Relaxed structures from a DFT study of the reaction InCH3(g) + H* → InH(CH3)* (insertion in a surface bond) at a surface P atom on H-covered In0.5Ga0.5P(001)-2×2

They can include metastable forms and reference structures, such as a clean host or a free molecule. Learned potentials proposed many of the starting structures, and made any amorphous part.

A slab (CGa12H19In13P32), relaxed in r2SCAN+rVV10 with the first 28 atoms held:
77
Lattice="11.3226 0 0 0 11.3226 0 0 0 27.5" pbc="T T F"
H 0.646 0.646 6
H 6.308 0.646 6
H 2.184 2.184 6
H 7.846 2.184 6
H 5.015 5.015 6
H 10.676 5.015 6
H 0.646 6.308 6
H 6.308 6.308 6
H 2.184 7.846 6
H 7.846 7.846 6
H 5.015 10.676 6
H 10.676 10.676 6
P 1.415 1.415 6.929
P 7.077 1.415 6.929
P 4.246 4.246 6.929
P 9.907 4.246 6.929
P 1.415 7.077 6.929
P 7.077 7.077 6.929
P 4.246 9.907 6.929
P 9.907 9.907 6.929
Ga 2.831 0 8.344
In 8.492 0 8.344
Ga 0 2.831 8.344
Ga 5.661 2.831 8.344
In 2.831 5.661 8.344
Ga 8.492 5.661 8.344
In 0 8.492 8.344
In 5.661 8.492 8.344
P 7.235 4.104 9.649
P 4.236 1.457 9.659
P 1.408 4.124 9.73
P 9.935 1.559 9.813
P 9.786 7.081 9.76
P 4.15 7.184 9.826
P 1.476 10.019 9.768
P 7.125 9.901 9.855
Ga 0.03 0.091 11.012
Ga 2.852 2.801 11.011
In 5.75 5.642 10.985
Ga 8.588 8.6 11.102
In 11.315 5.632 11.23
In 5.692 0.09 11.322
Ga 8.547 2.888 11.286
In 2.842 8.637 11.44
P 1.51 1.38 12.3
P 4.236 4.158 12.33
P 7.151 7.236 12.342
P 10.003 9.998 12.337
P 7.18 1.569 12.824
P 9.834 4.257 12.772
P 1.447 7.004 12.857
P 4.371 9.955 12.986
Ga 3.102 5.566 13.829
Ga 5.467 2.97 13.944
Ga 5.829 8.339 13.913
Ga 8.765 11.307 13.877
In 0.086 2.654 13.967
In 8.472 5.977 14.086
In 2.834 0.28 14.196
In 11.196 8.591 14.181
P 7.725 9.376 15.029
P 2.238 3.696 15.125
P 6.316 4.942 15.087
P 4.782 6.602 15.171
P 0.645 10.766 15.345
P 10.3 0.917 15.448
P 3.853 2.194 15.52
P 9.238 7.841 15.652
H 7.317 9.842 16.302
H 1.943 4.127 16.441
H 6.47 4.613 16.454
In 2.635 7.574 16.654
H 0.87 10.468 16.707
H 3.28 5.336 18.223
C 2.656 6.212 18.408
H 1.643 5.888 18.657
H 3.061 6.746 19.271

A slab (CGa12H19In13P32), relaxed in r2SCAN+rVV10 with the first 28 atoms held:
77
Lattice="11.3226 0 0 0 11.3226 0 0 0 27.5" pbc="T T F"
H 0.646 0.646 6
H 6.308 0.646 6
H 2.184 2.184 6
H 7.846 2.184 6
H 5.015 5.015 6
H 10.676 5.015 6
H 0.646 6.308 6
H 6.308 6.308 6
H 2.184 7.846 6
H 7.846 7.846 6
H 5.015 10.676 6
H 10.676 10.676 6
P 1.415 1.415 6.929
P 7.077 1.415 6.929
P 4.246 4.246 6.929
P 9.907 4.246 6.929
P 1.415 7.077 6.929
P 7.077 7.077 6.929
P 4.246 9.907 6.929
P 9.907 9.907 6.929
Ga 2.831 0 8.344
In 8.492 0 8.344
Ga 0 2.831 8.344
Ga 5.661 2.831 8.344
In 2.831 5.661 8.344
Ga 8.492 5.661 8.344
In 0 8.492 8.344
In 5.661 8.492 8.344
P 7.234 4.105 9.649
P 4.233 1.458 9.67
P 1.41 4.127 9.731
P 9.935 1.56 9.802
P 9.8 7.07 9.772
P 4.152 7.18 9.82
P 7.119 9.901 9.848
P 1.476 10.021 9.773
Ga 0.04 0.111 11.006
Ga 2.846 2.805 11.022
In 5.741 5.633 10.99
Ga 8.57 8.586 11.084
In 5.695 0.082 11.329
Ga 8.558 2.889 11.274
In 0.007 5.616 11.258
In 2.845 8.626 11.434
P 1.468 1.427 12.318
P 4.221 4.17 12.341
P 7.138 7.234 12.337
P 9.962 10.028 12.294
P 7.193 1.575 12.816
P 9.85 4.224 12.778
P 1.486 6.988 12.889
P 4.377 9.925 12.983
Ga 5.479 2.969 13.919
Ga 3.149 5.564 13.919
Ga 5.804 8.282 13.939
Ga 8.762 11.314 13.883
In 8.463 5.934 14.048
In 11.165 8.601 14.044
In 2.857 0.303 14.127
In 0.089 2.681 14.094
P 7.679 9.405 15.01
P 6.302 4.949 15.083
P 2.288 3.665 15.175
P 4.803 6.582 15.281
P 0.703 10.698 15.288
P 10.344 0.823 15.477
P 3.904 2.151 15.504
P 9.215 7.876 15.546
H 10.872 5.293 15.822
H 9.725 3.942 16.086
H 7.314 9.841 16.307
H 6.486 4.554 16.432
H 2.023 4.071 16.502
C 10.247 4.78 16.563
H 0.939 10.349 16.638
H 10.897 4.36 17.336
In 8.701 6.1 17.709
